Relaxed surfaces of ZnCdS2 (I-42d)

Miller indices refer to the conventional cell with roughly a = 5.6 Å, c = 11.2 Å. A slab's termination, or an adsorbate's site, needn't be the most stable one. Unless it was free, the lattice is the bulk crystal's, which may come from another functional.

A (102) slab (12 Cd, 24 S and 12 Zn atoms), relaxed in r2SCAN+rVV10:
48
Lattice="5.6369 0 0 0 15.7972 0 0 0 24.4917" pbc="T T F"
S 1.47 4.15 7.042
S 1.583 7.936 7.132
S 1.227 0.024 7.165
S 1.331 11.704 7.275
Cd 2.529 2.036 7.719
Cd 2.513 13.809 7.747
Zn 2.525 5.995 7.77
Zn 2.515 9.87 7.805
Cd 0.095 3.968 9.144
Cd 0.073 7.923 9.139
S 4.269 9.993 9.241
Zn 0.064 11.842 9.194
Zn 0.098 15.791 9.173
S 4.154 5.938 9.349
S 4.465 13.823 9.296
S 4.342 1.863 9.419
S 1.498 0.08 11.087
S 1.654 3.908 11.193
S 1.299 11.818 11.222
Zn 2.91 1.937 11.29
Zn 2.882 5.893 11.325
S 1.448 7.736 11.314
Cd 2.914 13.777 11.325
Cd 2.872 9.83 11.366
Cd 0.053 3.883 13.126
S 4.267 5.976 13.178
Zn 0.064 7.819 13.166
Zn 0.092 11.776 13.201
Cd 0.095 15.733 13.167
S 4.117 1.894 13.27
S 4.473 9.804 13.299
S 4.316 13.633 13.405
S 1.335 7.775 15.142
S 1.524 11.849 15.073
S 1.646 15.686 15.195
Zn 2.883 1.87 15.298
S 1.451 3.719 15.251
Cd 2.914 9.744 15.348
Zn 2.917 13.719 15.318
Cd 2.892 5.79 15.353
Zn 5.334 3.842 16.687
Zn 5.343 7.717 16.722
Cd 5.332 15.7 16.745
Cd 5.348 11.677 16.772
S 4.15 2.008 17.217
S 4.045 13.688 17.327
S 4.402 5.777 17.359
S 4.288 9.562 17.45

A (110) slab (6 Cd, 12 S and 6 Zn atoms), relaxed in r2SCAN+rVV10:
24
Lattice="6.8191 0 0 -2.1595 6.4682 0 0 0 24.5871" pbc="T T F"
S -1.09 5.556 7.043
S 3.498 2.564 7.27
Cd 3.168 0.167 7.725
Zn 5.513 3.443 7.772
S 0.169 2.471 9.203
Zn 2.405 3.192 9.202
Cd -2.104 6.406 9.185
S 2.375 5.509 9.482
S 3.436 2.278 11.133
Cd -1.019 3.18 11.352
S -0.921 5.716 11.36
Zn 1.307 6.419 11.361
Cd 2.39 3.18 13.236
S 2.488 5.716 13.227
Zn -2.102 6.419 13.226
S 0.026 2.278 13.454
S -1.035 5.509 15.106
S 3.579 2.471 15.385
Zn -1.004 3.192 15.386
Cd 1.305 6.406 15.402
Zn 2.103 3.443 16.815
Cd 6.577 0.167 16.862
S 0.088 2.564 17.317
S 2.319 5.556 17.544

A (110) slab (10 Cd, 20 S and 10 Zn atoms), relaxed in r2SCAN+rVV10 with the first 16 atoms held:
40
Lattice="6.8191 0 0 -2.1595 6.4682 0 0 0 32.5589" pbc="T T F"
S 2.443 5.758 13.169
Zn 0 0 13.29
Cd 2.33 3.234 13.29
S -0.028 2.327 13.411
S -1.108 5.561 15.162
Cd 3.41 0 15.283
Zn -1.08 3.234 15.283
S 3.523 2.524 15.404
S 0.113 2.524 17.155
Cd 0 0 17.276
Zn 2.33 3.234 17.276
S 2.302 5.561 17.397
S 3.381 2.327 19.148
Zn 3.41 0 19.269
Cd -1.08 3.234 19.269
S -0.966 5.758 19.39
S -1.166 5.619 7.052
S 3.423 2.626 7.272
Cd 3.1 0.228 7.713
Zn 5.441 3.502 7.765
S 0.1 2.527 9.191
Zn 2.335 3.249 9.209
Cd 4.653 6.461 9.208
S 2.306 5.568 9.463
S 3.354 2.343 11.148
Zn 3.393 0.015 11.33
Cd 5.719 3.242 11.322
S -0.99 5.775 11.391
Zn 6.802 0.015 21.229
Cd 2.309 3.242 21.237
S 2.419 5.775 21.168
S -0.055 2.343 21.411
S -1.104 5.568 23.096
S 3.51 2.527 23.368
Zn -1.074 3.249 23.35
Cd 1.244 6.461 23.351
Cd 6.509 0.228 24.846
Zn 2.032 3.502 24.794
S 0.014 2.626 25.287
S 2.244 5.619 25.506
